Relaxed structures from a DFT study of interstitial F at the (211) twin boundary in C11b WSi2

They can include metastable forms and reference structures, such as a clean host or a free molecule. Learned potentials proposed many of the starting structures, and made any amorphous part.

A periodic cell (FSi108W54), relaxed in r2SCAN with the first 27 atoms held:
163
Lattice="9.3358 3.9674 0 -2.8725 7.9348 0 0 0 25.8618" pbc="T T T"
W 0.801 2.884 0
Si 3.208 4.11 0
Si 0.976 5.38 0
Si 8.158 5.38 0
W 2.955 6.852 0
Si -1.82 8.077 0
Si 5.362 8.077 0
Si 3.13 9.347 0
W 5.109 10.819 0
Si 2.856 1.69 1.214
Si 5.011 5.657 1.214
Si 7.165 9.625 1.214
W 5.042 3.079 1.57
W 0.015 7.047 1.57
W 7.197 7.046 1.57
Si 0.013 4.447 1.991
Si 7.195 4.447 1.991
Si 2.168 8.414 1.991
Si 0.013 4.447 23.871
Si 7.195 4.447 23.871
Si 2.168 8.414 23.871
W 5.042 3.079 24.292
W 0.015 7.047 24.292
W 7.197 7.046 24.292
Si 2.856 1.69 24.648
Si 5.011 5.657 24.648
Si 7.165 9.625 24.648
Si 0.038 1.902 2.432
Si 2.193 5.87 2.43
Si 4.346 9.838 2.433
W 2.145 3.311 2.948
W 4.299 7.279 2.95
W 6.454 11.246 2.949
Si 4.287 4.707 3.413
Si -0.741 8.674 3.412
Si 6.44 8.674 3.414
Si 4.319 2.17 3.848
Si -0.71 6.137 3.849
Si 6.471 6.138 3.851
W -0.714 3.564 4.333
W 6.464 3.564 4.331
W 1.44 7.532 4.329
Si 1.435 4.978 4.818
Si 8.614 4.978 4.822
Si 3.588 8.946 4.825
Si 1.448 2.434 5.245
Si 3.602 6.404 5.249
Si 5.753 10.369 5.251
W -1.43 7.798 5.746
W 5.748 7.798 5.749
W 3.598 3.83 5.75
Si -1.435 5.226 6.208
Si 5.745 5.23 6.214
Si 0.721 9.197 6.207
Si 5.753 2.692 6.677
Si 0.727 6.656 6.664
Si 7.902 6.657 6.674
W 0.732 4.092 7.146
W 7.893 4.087 7.143
W 2.874 8.054 7.15
Si 0.716 1.512 7.623
Si 2.881 5.487 7.61
Si 5.022 9.451 7.643
Si 2.887 2.948 8.066
Si -2.152 6.906 8.055
Si 5.035 6.91 8.075
W 0.023 8.311 8.54
W 7.182 8.311 8.541
W 5.019 4.359 8.574
Si 7.174 5.745 9.043
Si -0.003 5.758 9.015
Si 2.164 9.716 9.04
Si -0.001 3.189 9.451
Si 7.209 3.208 9.491
Si 2.184 7.178 9.496
W 0.023 0.641 9.919
W 4.326 8.578 9.947
W 2.144 4.595 10.008
Si 2.158 1.985 10.363
Si 4.285 6.021 10.48
Si 6.442 9.992 10.451
Si 4.344 3.457 10.914
Si -0.725 7.443 10.909
Si 6.449 7.447 10.915
W -0.792 4.88 11.223
W 6.459 4.834 11.344
W 1.433 8.817 11.328
Si -0.749 2.197 11.698
Si 3.639 10.187 11.729
Si 1.446 6.317 11.774
Si 1.605 3.567 12.188
W 1.388 1.095 12.884
W 3.581 5.031 12.912
Si -1.655 6.523 12.935
Si 5.537 6.518 12.929
W 5.688 9.019 12.93
Si 3.514 2.499 13
Si 8.294 3.795 12.96
F 0.29 4.261 13.027
Si 3.287 7.775 12.991
Si -0.796 2.203 14.185
Si 1.434 6.263 14.155
Si 3.602 10.208 14.153
W 6.425 4.837 14.528
W 1.425 8.798 14.55
W -0.821 4.906 14.685
Si 4.276 3.502 14.991
Si -0.742 7.463 14.968
Si 6.424 7.457 14.964
Si 2.091 2.076 15.371
Si 4.254 6.035 15.393
Si 6.416 10.012 15.414
W -0.006 0.651 15.933
W 2.152 4.639 15.937
W 4.308 8.589 15.908
Si 0.03 3.213 16.369
Si 7.191 3.22 16.386
Si 2.167 7.184 16.396
Si 7.165 5.761 16.825
Si 2.139 9.729 16.826
Si -0.02 5.78 16.866
W 5.02 4.369 17.302
W -0.009 8.342 17.314
W 7.164 8.324 17.322
Si 2.864 2.951 17.788
Si -2.165 6.923 17.811
Si 5.023 6.92 17.794
Si 0.703 1.532 18.227
Si 2.859 5.496 18.227
Si 5.011 9.461 18.222
W 0.707 4.101 18.725
W 7.886 4.099 18.726
W 2.864 8.07 18.725
Si 5.74 2.702 19.186
Si 0.715 6.673 19.193
Si 7.896 6.668 19.187
Si -1.445 5.236 19.653
Si 5.734 5.239 19.651
Si 0.708 9.209 19.651
W 3.588 3.839 20.115
W -1.44 7.808 20.119
W 5.74 7.806 20.117
Si 1.439 2.443 20.613
Si 3.593 6.41 20.611
Si 5.746 10.377 20.612
Si 1.428 4.986 21.038
Si 8.608 4.987 21.039
Si 3.581 8.954 21.039
W -0.721 3.57 21.535
W 6.46 3.571 21.535
W 1.434 7.539 21.535
Si 4.312 2.176 22.011
Si -0.715 6.143 22.012
Si 6.467 6.143 22.011
Si 4.282 4.711 22.448
Si -0.745 8.679 22.449
Si 6.437 8.679 22.448
W 2.141 3.315 22.917
W 4.297 7.282 22.916
W 6.451 11.25 22.916
Si 0.035 1.905 23.427
Si 2.189 5.872 23.427
Si 4.344 9.84 23.427

A periodic cell (FSi108W54), relaxed in r2SCAN with the first 27 atoms held:
163
Lattice="9.3358 3.9674 0 -2.8725 7.9348 0 0 0 25.8618" pbc="T T T"
W 0.801 2.884 0
Si 3.208 4.11 0
Si 0.976 5.38 0
Si 8.158 5.38 0
W 2.955 6.852 0
Si -1.82 8.077 0
Si 5.362 8.077 0
Si 3.13 9.347 0
W 5.109 10.819 0
Si 2.856 1.69 1.214
Si 5.011 5.657 1.214
Si 7.165 9.625 1.214
W 5.042 3.079 1.57
W 0.015 7.047 1.57
W 7.197 7.046 1.57
Si 0.013 4.447 1.991
Si 7.195 4.447 1.991
Si 2.168 8.414 1.991
Si 0.013 4.447 23.871
Si 7.195 4.447 23.871
Si 2.168 8.414 23.871
W 5.042 3.079 24.292
W 0.015 7.047 24.292
W 7.197 7.046 24.292
Si 2.856 1.69 24.648
Si 5.011 5.657 24.648
Si 7.165 9.625 24.648
Si 0.05 1.904 2.43
Si 2.205 5.873 2.432
Si 4.357 9.84 2.435
W 2.163 3.315 2.953
W 4.316 7.281 2.954
W 6.47 11.248 2.952
Si 4.306 4.71 3.421
Si -0.721 8.676 3.416
Si 6.458 8.675 3.419
Si 4.341 2.174 3.856
Si -0.686 6.139 3.85
Si 6.493 6.139 3.857
W -0.689 3.566 4.332
W 6.49 3.567 4.338
W 1.466 7.536 4.334
Si 1.469 4.984 4.822
Si 8.646 4.979 4.822
Si 3.619 8.949 4.832
Si 1.485 2.441 5.249
Si 3.635 6.409 5.262
Si 5.789 10.372 5.255
W 3.641 3.839 5.769
W -1.388 7.801 5.752
W 5.789 7.801 5.763
Si -1.39 5.229 6.212
Si 5.789 5.232 6.227
Si 0.767 9.202 6.22
Si 5.798 2.697 6.691
Si 0.776 6.665 6.679
Si 7.952 6.658 6.675
W 0.776 4.096 7.143
W 7.955 4.093 7.154
W 2.92 8.063 7.161
Si 0.787 1.521 7.602
Si 5.076 9.45 7.646
Si 2.924 5.493 7.656
Si 2.946 2.953 8.085
Si -2.081 6.908 8.058
Si 5.09 6.917 8.096
W 5.103 4.368 8.608
W 0.067 8.33 8.573
W 7.264 8.309 8.56
Si 0.079 5.76 9.039
Si 7.247 5.757 9.053
Si 2.212 9.724 9.069
Si 0.112 3.228 9.437
Si 7.245 3.197 9.474
Si 2.257 7.192 9.512
W 0.088 0.613 9.949
W 2.237 4.613 9.967
W 4.4 8.589 9.955
Si 6.556 9.928 10.386
Si 2.214 2.057 10.464
Si 4.341 6.032 10.51
Si -0.612 7.432 10.908
Si 4.387 3.497 10.951
Si 6.54 7.449 10.957
W -0.637 4.865 11.318
W 6.598 4.867 11.399
W 1.491 8.823 11.366
Si -0.523 2.325 11.603
Si 1.549 6.264 11.731
Si 3.636 10.177 11.793
Si 5.752 11.482 12.114
W 1.392 1.04 12.86
Si 3.363 2.559 12.916
Si 1.224 3.88 12.914
W 3.512 5.061 12.934
Si -1.559 6.482 12.935
Si 5.513 6.525 12.926
W 5.722 9.025 12.89
Si 3.275 7.793 13.081
Si 8.365 5.217 13.744
F 8.257 6.922 13.907
Si 1.371 6.267 14.168
Si 3.494 10.26 14.152
W -0.757 4.902 14.517
W 1.327 8.822 14.535
W 6.165 4.828 14.605
Si 4.173 3.45 14.978
Si -0.795 7.455 14.98
Si 6.217 7.45 15.027
Si 6.343 10.016 15.34
Si 1.998 2.064 15.361
Si 4.141 6.034 15.444
W 2.077 4.612 15.899
W 4.2 8.597 15.902
W -0.054 0.625 15.963
Si -0.041 3.198 16.433
Si 7.104 3.217 16.379
Si 2.084 7.197 16.391
Si -0.077 5.763 16.808
Si 7.104 5.762 16.783
Si 2.054 9.733 16.83
W 4.938 4.36 17.339
W -0.07 8.336 17.313
W 7.111 8.327 17.263
Si 2.805 2.948 17.79
Si -2.225 6.913 17.768
Si 4.959 6.917 17.796
Si 0.657 1.524 18.248
Si 2.797 5.492 18.227
Si 4.956 9.463 18.214
W 0.655 4.099 18.719
W 7.833 4.098 18.717
W 2.811 8.066 18.721
Si 5.691 2.699 19.189
Si 0.663 6.67 19.182
Si 7.842 6.665 19.171
Si -1.486 5.237 19.643
Si 5.689 5.235 19.646
Si 0.664 9.206 19.651
W 3.539 3.836 20.123
W -1.48 7.8 20.113
W 5.707 7.808 20.102
Si 1.402 2.441 20.613
Si 3.557 6.408 20.608
Si 5.71 10.377 20.603
Si 1.395 4.985 21.041
Si 8.574 4.984 21.032
Si 3.55 8.952 21.035
W -0.749 3.569 21.528
W 6.432 3.569 21.532
W 1.405 7.536 21.531
Si 4.288 2.174 22.012
Si -0.738 6.141 22.01
Si 6.445 6.141 22.009
Si 4.263 4.709 22.448
Si -0.765 8.675 22.447
Si 6.419 8.677 22.445
W 2.123 3.311 22.917
W 4.282 7.28 22.91
W 6.433 11.246 22.911
Si 0.021 1.903 23.421
Si 2.177 5.872 23.422
Si 4.332 9.839 23.421

A periodic cell (FSi108W54), relaxed in r2SCAN with the first 27 atoms held:
163
Lattice="9.3358 3.9674 0 -2.8725 7.9348 0 0 0 25.8618" pbc="T T T"
W 0.801 2.884 0
Si 3.208 4.11 0
Si 0.976 5.38 0
Si 8.158 5.38 0
W 2.955 6.852 0
Si -1.82 8.077 0
Si 5.362 8.077 0
Si 3.13 9.347 0
W 5.109 10.819 0
Si 2.856 1.69 1.214
Si 5.011 5.657 1.214
Si 7.165 9.625 1.214
W 5.042 3.079 1.57
W 0.015 7.047 1.57
W 7.197 7.046 1.57
Si 0.013 4.447 1.991
Si 7.195 4.447 1.991
Si 2.168 8.414 1.991
Si 0.013 4.447 23.871
Si 7.195 4.447 23.871
Si 2.168 8.414 23.871
W 5.042 3.079 24.292
W 0.015 7.047 24.292
W 7.197 7.046 24.292
Si 2.856 1.69 24.648
Si 5.011 5.657 24.648
Si 7.165 9.625 24.648
Si 0.041 1.902 2.436
Si 2.196 5.87 2.435
Si 4.349 9.837 2.436
W 2.15 3.312 2.948
W 4.304 7.279 2.949
W 6.458 11.246 2.949
Si 4.292 4.707 3.417
Si -0.735 8.674 3.416
Si 6.446 8.673 3.418
Si 4.324 2.17 3.854
Si -0.704 6.137 3.853
Si 6.477 6.136 3.855
W -0.708 3.563 4.329
W 6.472 3.563 4.331
W 1.447 7.531 4.33
Si 1.443 4.979 4.825
Si 8.623 4.977 4.828
Si 3.597 8.946 4.829
Si 1.457 2.433 5.252
Si 3.612 6.402 5.256
Si 5.763 10.367 5.256
W -1.418 7.796 5.748
W 3.608 3.829 5.751
W 5.762 7.796 5.755
Si -1.424 5.226 6.213
Si 5.757 5.227 6.221
Si 0.731 9.194 6.215
Si 5.764 2.688 6.688
Si 0.739 6.657 6.677
Si 7.918 6.655 6.679
W 0.732 4.087 7.139
W 7.914 4.084 7.143
W 2.888 8.055 7.144
Si 0.73 1.517 7.634
Si 2.89 5.484 7.639
Si 5.035 9.448 7.649
Si 2.903 2.933 8.064
Si -2.133 6.903 8.063
Si 5.051 6.906 8.085
W 5.052 4.347 8.566
W 0.02 8.318 8.561
W 7.204 8.32 8.563
Si 0.018 5.743 9.027
Si 7.199 5.739 9.042
Si 2.174 9.715 9.061
Si 0.044 3.204 9.477
Si 7.223 3.195 9.501
Si 2.208 7.181 9.48
W 0.039 0.645 9.922
W 2.207 4.601 9.925
W 4.342 8.576 9.959
Si 2.12 2.061 10.451
Si 4.318 6.014 10.486
Si 6.461 9.993 10.455
Si 4.334 3.466 10.918
Si 6.482 7.419 10.889
Si -0.731 7.457 10.888
W -0.702 4.817 11.32
W 6.487 4.808 11.334
W 1.392 8.802 11.338
Si 1.358 6.142 11.616
Si -0.68 2.235 11.696
Si 3.672 10.195 11.786
Si 2.826 7.52 12.826
W 5.901 9.038 12.77
W 1.357 1.084 12.92
Si 3.319 2.567 12.901
W 3.496 5.068 12.92
Si -1.581 6.53 12.902
Si 5.594 6.467 12.877
Si 1.08 3.809 12.953
Si 8.303 3.76 12.988
F 4.129 8.19 13.711
Si -0.712 2.275 14.145
Si 1.386 6.215 14.223
Si 3.402 10.352 14.18
W -0.728 4.85 14.521
W 6.42 4.863 14.543
W 1.307 8.844 14.534
Si 4.219 3.511 14.949
Si 6.475 7.468 14.933
Si -0.788 7.452 14.955
Si 6.349 9.977 15.308
Si 2.077 2.064 15.403
Si 4.273 6.011 15.454
W -0.025 0.652 15.897
W 2.132 4.621 15.931
W 4.26 8.608 15.994
Si -0.003 3.225 16.377
Si 7.181 3.222 16.387
Si 2.144 7.208 16.371
Si -0.041 5.767 16.823
Si 7.153 5.768 16.822
Si 2.101 9.748 16.823
W 4.997 4.374 17.311
W -0.035 8.336 17.302
W 7.164 8.338 17.294
Si 2.849 2.953 17.801
Si -2.178 6.919 17.777
Si 5.012 6.929 17.804
Si 0.685 1.528 18.216
Si 2.843 5.504 18.225
Si 5.013 9.479 18.238
W 0.692 4.104 18.72
W 7.879 4.107 18.723
W 2.849 8.075 18.718
Si 5.728 2.706 19.189
Si 0.699 6.672 19.181
Si 7.883 6.674 19.178
Si -1.456 5.242 19.645
Si 5.725 5.241 19.649
Si 0.697 9.206 19.646
W 3.577 3.842 20.114
W -1.451 7.808 20.109
W 5.733 7.811 20.113
Si 1.429 2.444 20.607
Si 3.583 6.414 20.608
Si 5.739 10.381 20.612
Si 1.417 4.988 21.035
Si 8.601 4.99 21.036
Si 3.575 8.956 21.037
W -0.729 3.573 21.531
W 6.453 3.572 21.533
W 1.427 7.54 21.53
Si 4.306 2.176 22.009
Si -0.722 6.144 22.008
Si 6.462 6.143 22.011
Si 4.277 4.712 22.447
Si -0.749 8.679 22.445
Si 6.433 8.68 22.448
W 2.137 3.315 22.913
W 4.293 7.283 22.913
W 6.448 11.251 22.915
Si 0.032 1.906 23.424
Si 2.186 5.873 23.424
Si 4.341 9.841 23.425

A periodic cell (FSi108W54), relaxed in r2SCAN with the first 27 atoms held:
163
Lattice="9.3358 3.9674 0 -2.8725 7.9348 0 0 0 25.8618" pbc="T T T"
W 0.801 2.884 0
Si 3.208 4.11 0
Si 0.976 5.38 0
Si 8.158 5.38 0
W 2.955 6.852 0
Si -1.82 8.077 0
Si 5.362 8.077 0
Si 3.13 9.347 0
W 5.109 10.819 0
Si 2.856 1.69 1.214
Si 5.011 5.657 1.214
Si 7.165 9.625 1.214
W 5.042 3.079 1.57
W 0.015 7.047 1.57
W 7.197 7.046 1.57
Si 0.013 4.447 1.991
Si 7.195 4.447 1.991
Si 2.168 8.414 1.991
Si 0.013 4.447 23.871
Si 7.195 4.447 23.871
Si 2.168 8.414 23.871
W 5.042 3.079 24.292
W 0.015 7.047 24.292
W 7.197 7.046 24.292
Si 2.856 1.69 24.648
Si 5.011 5.657 24.648
Si 7.165 9.625 24.648
Si 0.037 1.902 2.437
Si 2.191 5.869 2.435
Si 4.346 9.837 2.434
W 4.299 7.278 2.948
W 2.144 3.31 2.95
W 6.452 11.245 2.95
Si 4.286 4.705 3.415
Si -0.742 8.673 3.417
Si 6.44 8.673 3.417
Si 4.316 2.168 3.852
Si -0.711 6.136 3.854
Si 6.471 6.136 3.852
W -0.717 3.562 4.331
W 6.465 3.563 4.331
W 1.438 7.53 4.331
Si 1.432 4.976 4.827
Si 8.614 4.977 4.829
Si 3.588 8.945 4.822
Si 3.6 6.399 5.25
Si 1.444 2.432 5.256
Si 5.753 10.368 5.256
W 3.596 3.827 5.75
W -1.433 7.795 5.753
W 5.748 7.794 5.752
Si -1.439 5.225 6.218
Si 5.746 5.226 6.215
Si 0.716 9.191 6.215
Si 5.751 2.689 6.678
Si 0.72 6.653 6.679
Si 7.903 6.655 6.682
W 0.712 4.085 7.142
W 7.897 4.084 7.148
W 2.878 8.054 7.14
Si 0.711 1.513 7.647
Si 2.874 5.477 7.629
Si 5.024 9.447 7.635
Si 2.88 2.934 8.068
Si -2.149 6.905 8.076
Si 5.035 6.907 8.075
W 5.042 4.347 8.562
W 0.002 8.316 8.563
W 7.172 8.317 8.563
Si -0.016 5.739 9.044
Si 2.152 9.717 9.036
Si 7.184 5.745 9.052
Si 2.169 7.17 9.442
Si 0.03 3.209 9.492
Si 7.213 3.21 9.489
W 0.016 0.635 9.948
W 2.182 4.597 9.912
W 4.31 8.562 9.985
Si 2.115 2.046 10.462
Si 4.284 6.004 10.459
Si 6.439 9.98 10.476
Si 4.302 3.467 10.893
Si -0.723 7.431 10.927
Si 6.468 7.432 10.908
W -0.758 4.821 11.33
W 6.461 4.844 11.346
W 1.43 8.824 11.301
Si 1.461 6.175 11.642
Si -0.674 2.275 11.704
Si 3.606 10.234 11.71
Si 3.399 7.753 12.471
W 1.332 1.097 12.911
Si 3.344 2.535 12.903
Si 8.283 3.829 12.931
W 3.604 5.029 12.871
Si -1.726 6.515 12.93
Si 5.568 6.504 12.943
W 5.622 9.006 12.904
Si 1.103 3.802 13.038
F 0.811 6.506 13.255
Si -0.721 2.267 14.163
Si 3.629 10.186 14.162
Si 2.242 6.542 14.267
W -0.852 4.788 14.514
W 6.456 4.842 14.525
W 1.441 8.913 14.565
Si 4.312 3.49 14.917
Si 6.449 7.467 14.943
Si -0.781 7.487 14.96
Si 2.125 2.076 15.382
Si 6.409 10 15.416
Si 4.375 6.016 15.468
W 0.01 0.656 15.915
W 2.156 4.636 15.879
W 4.318 8.589 15.931
Si 0.01 3.235 16.362
Si 7.205 3.226 16.377
Si 2.1 7.23 16.473
Si -0.018 5.76 16.745
Si 7.177 5.769 16.82
Si 2.154 9.763 16.832
W 5.027 4.378 17.307
W 7.178 8.34 17.318
W -0.008 8.352 17.302
Si 2.869 2.971 17.771
Si -2.149 6.922 17.79
Si 5.032 6.931 17.809
Si 0.698 1.541 18.215
Si 2.865 5.498 18.219
Si 5.02 9.471 18.224
W 0.714 4.11 18.704
W 7.892 4.107 18.719
W 2.869 8.077 18.73
Si 5.749 2.707 19.194
Si 0.707 6.673 19.176
Si 7.901 6.676 19.184
Si -1.443 5.244 19.64
Si 5.743 5.244 19.65
Si 0.707 9.215 19.645
W 3.592 3.844 20.108
W -1.438 7.813 20.11
W 5.745 7.811 20.118
Si 1.441 2.451 20.601
Si 3.594 6.413 20.61
Si 5.753 10.382 20.609
Si 1.428 4.99 21.03
Si 8.612 4.99 21.035
Si 3.586 8.958 21.045
W -0.718 3.575 21.529
W 6.463 3.575 21.535
W 1.434 7.541 21.529
Si 4.313 2.178 22.008
Si -0.713 6.146 22.007
Si 6.469 6.146 22.01
Si 4.284 4.713 22.446
Si -0.744 8.682 22.444
Si 6.44 8.681 22.448
W 2.143 3.317 22.911
W 4.298 7.283 22.915
W 6.452 11.252 22.914
Si 0.036 1.907 23.424
Si 2.189 5.874 23.423
Si 4.346 9.842 23.428

A periodic cell (FSi108W54), relaxed in r2SCAN with the first 27 atoms held:
163
Lattice="9.3358 3.9674 0 -2.8725 7.9348 0 0 0 25.8618" pbc="T T T"
W 0.801 2.884 0
Si 3.208 4.11 0
Si 0.976 5.38 0
Si 8.158 5.38 0
W 2.955 6.852 0
Si -1.82 8.077 0
Si 5.362 8.077 0
Si 3.13 9.347 0
W 5.109 10.819 0
Si 2.856 1.69 1.214
Si 5.011 5.657 1.214
Si 7.165 9.625 1.214
W 5.042 3.079 1.57
W 0.015 7.047 1.57
W 7.197 7.046 1.57
Si 0.013 4.447 1.991
Si 7.195 4.447 1.991
Si 2.168 8.414 1.991
Si 0.013 4.447 23.871
Si 7.195 4.447 23.871
Si 2.168 8.414 23.871
W 5.042 3.079 24.292
W 0.015 7.047 24.292
W 7.197 7.046 24.292
Si 2.856 1.69 24.648
Si 5.011 5.657 24.648
Si 7.165 9.625 24.648
Si 0.035 1.907 2.438
Si 2.188 5.873 2.439
Si 4.345 9.841 2.434
W 4.297 7.283 2.947
W 6.451 11.252 2.947
W 2.142 3.316 2.95
Si 4.282 4.712 3.416
Si -0.745 8.681 3.418
Si 6.439 8.681 3.413
Si 4.312 2.178 3.854
Si -0.714 6.145 3.855
Si 6.468 6.145 3.852
W -0.72 3.574 4.333
W 6.462 3.573 4.328
W 1.433 7.54 4.333
Si 1.427 4.989 4.832
Si 8.61 4.989 4.827
Si 3.585 8.957 4.817
Si 1.439 2.449 5.261
Si 3.592 6.412 5.251
Si 5.751 10.381 5.253
W 5.743 7.809 5.743
W 3.59 3.843 5.753
W -1.44 7.811 5.752
Si -1.445 5.242 6.221
Si 5.741 5.243 6.212
Si 0.705 9.214 6.217
Si 5.747 2.705 6.668
Si 0.705 6.671 6.686
Si 7.899 6.674 6.678
W 7.89 4.105 7.143
W 2.866 8.075 7.132
W 0.712 4.108 7.158
Si 0.696 1.539 7.646
Si 2.863 5.496 7.644
Si 5.018 9.469 7.638
Si 2.866 2.969 8.091
Si -2.152 6.92 8.072
Si 5.03 6.929 8.053
W 7.175 8.338 8.543
W 5.025 4.376 8.555
W -0.011 8.35 8.56
Si 7.175 5.766 9.041
Si 2.152 9.761 9.03
Si -0.021 5.758 9.117
Si 2.097 7.228 9.39
Si 0.008 3.233 9.5
Si 7.202 3.224 9.485
W 0.008 0.654 9.947
W 4.315 8.586 9.931
W 2.153 4.633 9.984
Si 4.373 6.013 10.394
Si 6.406 9.998 10.446
Si 2.123 2.074 10.479
Si 4.309 3.488 10.946
Si -0.783 7.484 10.902
Si 6.447 7.465 10.918
W -0.855 4.786 11.347
W 6.454 4.84 11.337
W 1.438 8.911 11.297
Si 2.241 6.54 11.596
Si -0.723 2.265 11.699
Si 3.626 10.184 11.7
F 0.81 6.507 12.607
Si 1.102 3.801 12.818
W 1.33 1.095 12.95
Si 8.281 3.827 12.929
Si -1.728 6.514 12.932
Si 5.566 6.502 12.918
Si 3.342 2.533 12.96
W 3.602 5.027 12.991
W 5.62 9.004 12.957
Si 3.398 7.752 13.392
Si -0.675 2.274 14.158
Si 1.46 6.173 14.221
Si 3.604 10.232 14.152
W -0.759 4.819 14.532
W 6.459 4.843 14.516
W 1.429 8.822 14.561
Si -0.725 7.43 14.934
Si 4.301 3.466 14.97
Si 6.467 7.431 14.954
Si 2.113 2.045 15.4
Si 4.283 6.003 15.403
Si 6.437 9.979 15.386
W 0.014 0.634 15.914
W 4.309 8.56 15.876
W 2.181 4.596 15.951
Si 0.029 3.208 16.37
Si 7.212 3.209 16.373
Si 2.168 7.169 16.42
Si -0.017 5.738 16.817
Si 7.183 5.744 16.81
Si 2.151 9.716 16.826
W 5.041 4.346 17.299
W 0.001 8.314 17.299
W 7.171 8.316 17.298
Si 2.88 2.933 17.795
Si -2.15 6.904 17.786
Si 5.034 6.906 17.787
Si 0.71 1.512 18.215
Si 2.873 5.476 18.233
Si 5.023 9.446 18.227
W 0.712 4.084 18.72
W 7.897 4.083 18.714
W 2.878 8.053 18.722
Si 5.75 2.688 19.184
Si 0.719 6.653 19.183
Si 7.902 6.654 19.18
Si -1.44 5.224 19.643
Si 5.745 5.226 19.647
Si 0.715 9.19 19.647
W 3.596 3.827 20.112
W -1.433 7.794 20.109
W 5.748 7.793 20.11
Si 1.443 2.431 20.606
Si 3.6 6.399 20.612
Si 5.753 10.368 20.606
Si 1.431 4.976 21.035
Si 8.614 4.976 21.033
Si 3.587 8.945 21.04
W -0.718 3.562 21.531
W 6.464 3.562 21.532
W 1.438 7.529 21.531
Si 4.316 2.167 22.01
Si -0.711 6.136 22.008
Si 6.471 6.136 22.009
Si 4.285 4.705 22.447
Si -0.742 8.672 22.445
Si 6.44 8.673 22.445
W 2.144 3.31 22.911
W 4.299 7.277 22.913
W 6.453 11.244 22.911
Si 0.037 1.902 23.425
Si 2.191 5.869 23.426
Si 4.346 9.837 23.427

A periodic cell (FSi108W54), relaxed in r2SCAN with the first 27 atoms held:
163
Lattice="9.3358 3.9674 0 -2.8725 7.9348 0 0 0 25.8618" pbc="T T T"
W 0.801 2.884 0
Si 3.208 4.11 0
Si 0.976 5.38 0
Si 8.158 5.38 0
W 2.955 6.852 0
Si -1.82 8.077 0
Si 5.362 8.077 0
Si 3.13 9.347 0
W 5.109 10.819 0
Si 2.856 1.69 1.214
Si 5.011 5.657 1.214
Si 7.165 9.625 1.214
W 5.042 3.079 1.57
W 0.015 7.047 1.57
W 7.197 7.046 1.57
Si 0.013 4.447 1.991
Si 7.195 4.447 1.991
Si 2.168 8.414 1.991
Si 0.013 4.447 23.871
Si 7.195 4.447 23.871
Si 2.168 8.414 23.871
W 5.042 3.079 24.292
W 0.015 7.047 24.292
W 7.197 7.046 24.292
Si 2.856 1.69 24.648
Si 5.011 5.657 24.648
Si 7.165 9.625 24.648
Si 0.034 1.905 2.44
Si 2.189 5.873 2.438
Si 4.344 9.841 2.437
W 2.141 3.314 2.949
W 4.298 7.283 2.949
W 6.451 11.249 2.951
Si 4.283 4.711 3.414
Si -0.745 8.678 3.417
Si 6.437 8.678 3.417
Si 4.312 2.175 3.853
Si -0.715 6.142 3.855
Si 6.467 6.143 3.854
W -0.723 3.57 4.333
W 6.461 3.571 4.332
W 1.433 7.538 4.33
Si 1.427 4.986 4.827
Si 8.607 4.986 4.83
Si 3.582 8.957 4.824
Si 3.596 6.412 5.25
Si 1.439 2.442 5.255
Si 5.748 10.378 5.258
W 3.589 3.84 5.747
W -1.44 7.805 5.756
W 5.745 7.808 5.758
Si -1.447 5.238 6.223
Si 5.735 5.238 6.22
Si 0.71 9.205 6.217
Si 5.742 2.704 6.681
Si 0.715 6.669 6.676
Si 7.897 6.669 6.682
W 0.703 4.099 7.141
W 2.866 8.074 7.136
W 7.89 4.103 7.151
Si 0.701 1.53 7.645
Si 2.866 5.508 7.625
Si 5.01 9.467 7.646
Si 2.872 2.947 8.057
Si -2.162 6.92 8.077
Si 5.026 6.922 8.072
W 5.022 4.366 8.566
W -0.012 8.335 8.568
W 7.17 8.341 8.587
Si -0.016 5.766 9.034
Si 2.14 9.733 9.05
Si 7.161 5.76 9.056
Si 0.004 3.217 9.485
Si 7.184 3.222 9.491
Si 2.177 7.202 9.458
W 2.174 4.661 9.865
W -0.002 0.658 9.956
W 4.316 8.597 9.954
Si 2.126 2.04 10.428
Si 4.26 6.038 10.455
Si 6.4 10.015 10.482
Si 4.243 3.502 10.917
Si -0.748 7.437 10.94
Si 6.418 7.46 10.921
W 6.394 4.825 11.343
W -0.765 4.852 11.321
W 1.416 8.807 11.336
Si 8.474 6.137 11.716
Si 1.485 6.296 11.664
Si 3.584 10.204 11.712
F 0.931 3.806 12.098
Si 3.379 2.52 12.907
Si 8.288 3.794 12.939
Si 5.493 6.519 12.935
Si 3.254 7.778 12.931
W 5.649 9.019 12.939
W 1.373 1.02 13.001
W 3.545 5.06 12.97
Si -1.667 6.491 12.954
Si 1.346 3.656 13.725
Si -0.713 2.286 14.109
Si 1.402 6.238 14.093
Si 3.612 10.2 14.139
W 6.458 4.855 14.508
W 1.417 8.806 14.517
W -0.75 4.855 14.583
Si 4.336 3.468 14.935
Si 6.45 7.449 14.936
Si -0.737 7.437 14.955
Si 4.277 6.024 15.386
Si 6.409 9.999 15.4
Si 2.154 2.003 15.457
W 0.008 0.657 15.91
W 2.163 4.602 15.894
W 4.316 8.582 15.902
Si -0.013 3.199 16.417
Si 7.2 3.221 16.364
Si 2.174 7.18 16.358
Si -0.004 5.758 16.837
Si 7.17 5.755 16.807
Si 2.155 9.716 16.81
W 5.023 4.361 17.284
W 0.012 8.316 17.307
W 7.175 8.329 17.299
Si 2.882 2.945 17.794
Si -2.153 6.914 17.782
Si 5.031 6.915 17.78
Si 0.713 1.514 18.226
Si 2.878 5.49 18.245
Si 5.017 9.457 18.214
W 0.724 4.094 18.715
W 7.892 4.093 18.709
W 2.87 8.058 18.708
Si 5.749 2.694 19.179
Si 0.723 6.661 19.188
Si 7.9 6.661 19.182
Si -1.442 5.232 19.644
Si 5.743 5.233 19.64
Si 0.718 9.198 19.648
W 3.596 3.833 20.107
W -1.434 7.8 20.108
W 5.747 7.801 20.106
Si 1.445 2.436 20.611
Si 3.6 6.407 20.609
Si 5.751 10.373 20.604
Si 1.432 4.98 21.04
Si 8.612 4.98 21.033
Si 3.586 8.949 21.032
W -0.717 3.567 21.527
W 6.463 3.566 21.527
W 1.438 7.534 21.531
Si 4.317 2.171 22.011
Si -0.712 6.139 22.009
Si 6.469 6.139 22.008
Si 4.286 4.708 22.446
Si -0.742 8.674 22.446
Si 6.439 8.675 22.444
W 2.144 3.311 22.911
W 4.298 7.279 22.911
W 6.452 11.246 22.91
Si 0.036 1.903 23.425
Si 2.192 5.871 23.427
Si 4.345 9.839 23.424
